Relaxed surfaces of ZrCoGa2 (I4mm)

Miller indices refer to the conventional cell with roughly a = 12.3 Å, c = 8.2 Å. A slab's termination, or an adsorbate's site, needn't be the most stable one. Unless it was free, the lattice is the bulk crystal's, which may come from another functional.

A (110) slab with H added as an adsorbate (10 Co, 20 Ga, 1 H and 10 Zr atoms), relaxed in RPBE with the first 24 atoms held:
41
Lattice="8.2201 0 0 4.11 8.7908 0 0 0 23.9264" pbc="T T F"
Ga 5.381 6.587 6.222
Ga 5.468 1.806 6.323
Co 5.372 4.218 6.675
Zr 7.679 0.032 7.337
Ga 7.549 3.392 7.295
Ga 3.279 5.347 7.345
Co 4.71 0.11 7.994
Ga 2.196 0.091 8.239
Zr 7.611 6.407 8.246
Zr 3.563 2.55 8.276
Co 8.812 1.917 8.746
Ga 9.569 4.364 8.723
Co 4.689 6.945 8.741
Ga 5.536 4.506 9.011
Ga 10.308 7.253 9.101
Ga 6.275 1.554 9.267
Zr 4.228 0.023 10.713
Ga 2.151 2.256 10.713
Co 4.674 2.87 10.713
Zr 7.705 3.57 10.713
Zr 3.363 5.243 10.713
Co 8.823 5.999 10.713
Ga 6.263 6.55 10.713
Zr 4.39 8.775 10.713
Ga 6.26 1.538 12.17
Ga 10.332 7.32 12.259
Ga 5.546 4.509 12.403
Co 8.808 1.934 12.689
Ga 9.575 4.385 12.7
Co 4.687 6.953 12.708
Ga 2.202 0.108 13.14
Zr 3.56 2.557 13.135
Zr 7.63 6.438 13.214
Co 4.777 0.087 13.586
Ga 3.325 5.319 14.045
Zr 7.706 0.062 14.106
Ga 7.593 3.439 14.147
H 8.653 7.688 14.602
Co 5.439 4.328 14.747
Ga 5.495 1.936 15.081
Ga 5.35 6.674 15.248

A (110) slab with H added as an adsorbate (10 Co, 20 Ga, 1 H and 10 Zr atoms), relaxed in RPBE with the first 24 atoms held:
41
Lattice="8.2201 0 0 4.11 8.7908 0 0 0 23.9264" pbc="T T F"
Ga 5.381 6.587 6.222
Ga 5.468 1.806 6.323
Co 5.372 4.218 6.675
Zr 7.679 0.032 7.337
Ga 7.549 3.392 7.295
Ga 3.279 5.347 7.345
Co 4.71 0.11 7.994
Ga 2.196 0.091 8.239
Zr 7.611 6.407 8.246
Zr 3.563 2.55 8.276
Co 8.812 1.917 8.746
Ga 9.569 4.364 8.723
Co 4.689 6.945 8.741
Ga 5.536 4.506 9.011
Ga 10.308 7.253 9.101
Ga 6.275 1.554 9.267
Zr 4.228 0.023 10.713
Ga 2.151 2.256 10.713
Co 4.674 2.87 10.713
Zr 7.705 3.57 10.713
Zr 3.363 5.243 10.713
Co 8.823 5.999 10.713
Ga 6.263 6.55 10.713
Zr 4.39 8.775 10.713
Ga 6.274 1.57 12.149
Ga 5.527 4.488 12.386
Ga 10.292 7.255 12.363
Co 8.809 1.941 12.668
Ga 9.574 4.402 12.703
Co 4.694 6.935 12.716
Zr 3.543 2.555 13.143
Ga 2.187 0.095 13.16
Zr 7.569 6.4 13.211
Co 4.714 0.175 13.451
Zr 7.68 0.074 14.115
Ga 7.594 3.449 14.136
Ga 3.296 5.34 14.104
Co 5.455 4.422 14.723
Ga 5.519 2.003 15.057
Ga 5.394 6.752 15.226
H 4.522 8.105 15.848

A (110) slab with H added as an adsorbate (10 Co, 20 Ga, 1 H and 10 Zr atoms), relaxed in RPBE with the first 24 atoms held:
41
Lattice="8.2201 0 0 4.11 8.7908 0 0 0 23.9264" pbc="T T F"
Ga 5.381 6.587 6.222
Ga 5.468 1.806 6.323
Co 5.372 4.218 6.675
Zr 7.679 0.032 7.337
Ga 7.549 3.392 7.295
Ga 3.279 5.347 7.345
Co 4.71 0.11 7.994
Ga 2.196 0.091 8.239
Zr 7.611 6.407 8.246
Zr 3.563 2.55 8.276
Co 8.812 1.917 8.746
Ga 9.569 4.364 8.723
Co 4.689 6.945 8.741
Ga 5.536 4.506 9.011
Ga 10.308 7.253 9.101
Ga 6.275 1.554 9.267
Zr 4.228 0.023 10.713
Ga 2.151 2.256 10.713
Co 4.674 2.87 10.713
Zr 7.705 3.57 10.713
Zr 3.363 5.243 10.713
Co 8.823 5.999 10.713
Ga 6.263 6.55 10.713
Zr 4.39 8.775 10.713
Ga 6.281 1.542 12.154
Ga 10.31 7.285 12.28
Ga 5.539 4.51 12.417
Co 4.701 6.95 12.645
Co 8.81 1.911 12.689
Ga 9.553 4.347 12.717
Ga 2.21 0.096 13.173
Zr 3.584 2.571 13.194
Zr 7.609 6.398 13.175
Co 4.702 0.087 13.401
Ga 3.233 5.459 14.02
Zr 7.714 0.014 14.094
Ga 7.487 3.381 14.113
Co 5.232 4.127 14.764
Ga 5.567 1.658 15.096
Ga 5.394 6.525 15.202
H 4.098 3.202 15.314

A (110) slab with N added as an adsorbate (10 Co, 20 Ga, 1 N and 10 Zr atoms), relaxed in RPBE with the first 24 atoms held:
41
Lattice="8.2201 0 0 4.11 8.7908 0 0 0 23.9264" pbc="T T F"
Ga 5.381 6.587 6.222
Ga 5.468 1.806 6.323
Co 5.372 4.218 6.675
Zr 7.679 0.032 7.337
Ga 7.549 3.392 7.295
Ga 3.279 5.347 7.345
Co 4.71 0.11 7.994
Ga 2.196 0.091 8.239
Zr 7.611 6.407 8.246
Zr 3.563 2.55 8.276
Co 8.812 1.917 8.746
Ga 9.569 4.364 8.723
Co 4.689 6.945 8.741
Ga 5.536 4.506 9.011
Ga 10.308 7.253 9.101
Ga 6.275 1.554 9.267
Zr 4.228 0.023 10.713
Ga 2.151 2.256 10.713
Co 4.674 2.87 10.713
Zr 7.705 3.57 10.713
Zr 3.363 5.243 10.713
Co 8.823 5.999 10.713
Ga 6.263 6.55 10.713
Zr 4.39 8.775 10.713
Ga 10.36 7.334 12.065
Ga 6.309 1.525 12.207
Ga 5.575 4.529 12.392
Co 8.801 1.883 12.635
Ga 9.621 4.296 12.635
Co 4.635 6.924 12.616
Zr 3.577 2.526 13.132
Ga 2.137 0.049 13.239
Zr 7.841 6.438 13.325
Co 4.689 0.215 13.552
Ga 3.358 5.319 14.028
Ga 7.633 3.413 14.11
N 9.658 7.339 14.085
Zr 11.439 8.477 14.303
Co 5.511 4.403 14.72
Ga 5.591 2.017 15.085
Ga 5.433 6.768 15.183

A (110) slab with N added as an adsorbate (10 Co, 20 Ga, 1 N and 10 Zr atoms), relaxed in RPBE with the first 24 atoms held:
41
Lattice="8.2201 0 0 4.11 8.7908 0 0 0 23.9264" pbc="T T F"
Ga 5.381 6.587 6.222
Ga 5.468 1.806 6.323
Co 5.372 4.218 6.675
Zr 7.679 0.032 7.337
Ga 7.549 3.392 7.295
Ga 3.279 5.347 7.345
Co 4.71 0.11 7.994
Ga 2.196 0.091 8.239
Zr 7.611 6.407 8.246
Zr 3.563 2.55 8.276
Co 8.812 1.917 8.746
Ga 9.569 4.364 8.723
Co 4.689 6.945 8.741
Ga 5.536 4.506 9.011
Ga 10.308 7.253 9.101
Ga 6.275 1.554 9.267
Zr 4.228 0.023 10.713
Ga 2.151 2.256 10.713
Co 4.674 2.87 10.713
Zr 7.705 3.57 10.713
Zr 3.363 5.243 10.713
Co 8.823 5.999 10.713
Ga 6.263 6.55 10.713
Zr 4.39 8.775 10.713
Ga 6.274 1.507 12.125
Ga 10.314 7.345 12.279
Ga 5.556 4.508 12.355
Co 8.772 1.978 12.695
Ga 9.58 4.412 12.687
Co 4.769 6.888 12.709
Zr 3.57 2.61 13.143
Ga 2.181 0.15 13.186
Zr 7.608 6.456 13.179
Co 4.754 0.244 13.7
Ga 3.27 5.451 14.036
Ga 7.542 3.517 14.091
Zr 7.606 0.072 14.212
Co 5.43 4.543 14.689
N 5.875 0.499 15.168
Ga 5.457 6.83 15.277
Ga 5.381 2.309 15.433

A (110) slab with N added as an adsorbate (10 Co, 20 Ga, 1 N and 10 Zr atoms), relaxed in RPBE with the first 24 atoms held:
41
Lattice="8.2201 0 0 4.11 8.7908 0 0 0 23.9264" pbc="T T F"
Ga 5.381 6.587 6.222
Ga 5.468 1.806 6.323
Co 5.372 4.218 6.675
Zr 7.679 0.032 7.337
Ga 7.549 3.392 7.295
Ga 3.279 5.347 7.345
Co 4.71 0.11 7.994
Ga 2.196 0.091 8.239
Zr 7.611 6.407 8.246
Zr 3.563 2.55 8.276
Co 8.812 1.917 8.746
Ga 9.569 4.364 8.723
Co 4.689 6.945 8.741
Ga 5.536 4.506 9.011
Ga 10.308 7.253 9.101
Ga 6.275 1.554 9.267
Zr 4.228 0.023 10.713
Ga 2.151 2.256 10.713
Co 4.674 2.87 10.713
Zr 7.705 3.57 10.713
Zr 3.363 5.243 10.713
Co 8.823 5.999 10.713
Ga 6.263 6.55 10.713
Zr 4.39 8.775 10.713
Ga 6.3 1.522 12.148
Ga 5.567 4.483 12.413
Ga 10.295 7.217 12.387
Co 8.801 1.925 12.647
Ga 9.509 4.413 12.729
Co 4.672 6.831 12.669
Ga 2.274 0.255 13.124
Zr 3.606 2.63 13.138
Co 4.705 0.1 13.342
Zr 7.444 6.456 13.293
Ga 7.501 3.327 14.127
Ga 3.254 5.33 14.11
Zr 11.968 8.788 14.108
N 5.554 7.646 14.298
Co 5.264 4.02 14.756
Ga 5.446 1.643 15.071
Ga 5.439 6.186 15.646

A (110) slab (10 Co, 20 Ga and 10 Zr atoms), relaxed in RPBE with the first 24 atoms held:
40
Lattice="8.2201 0 0 4.11 8.7908 0 0 0 23.9264" pbc="T T F"
Ga 5.381 6.587 6.222
Ga 5.468 1.806 6.323
Co 5.372 4.218 6.675
Zr 7.679 0.032 7.337
Ga 7.549 3.392 7.295
Ga 3.279 5.347 7.345
Co 4.71 0.11 7.994
Ga 2.196 0.091 8.239
Zr 7.611 6.407 8.246
Zr 3.563 2.55 8.276
Co 8.812 1.917 8.746
Ga 9.569 4.364 8.723
Co 4.689 6.945 8.741
Ga 5.536 4.506 9.011
Ga 10.308 7.253 9.101
Ga 6.275 1.554 9.267
Zr 4.228 0.023 10.713
Ga 2.151 2.256 10.713
Co 4.674 2.87 10.713
Zr 7.705 3.57 10.713
Zr 3.363 5.243 10.713
Co 8.823 5.999 10.713
Ga 6.263 6.55 10.713
Zr 4.39 8.775 10.713
Ga 6.274 1.55 12.157
Ga 10.308 7.255 12.324
Ga 5.536 4.507 12.417
Co 8.81 1.917 12.681
Ga 9.566 4.363 12.704
Co 4.685 6.946 12.673
Ga 2.193 0.09 13.186
Zr 3.563 2.552 13.152
Zr 7.609 6.406 13.183
Co 4.705 0.107 13.429
Zr 7.678 0.031 14.091
Ga 7.543 3.388 14.134
Ga 3.272 5.354 14.082
Co 5.362 4.22 14.751
Ga 5.466 1.804 15.099
Ga 5.377 6.593 15.2
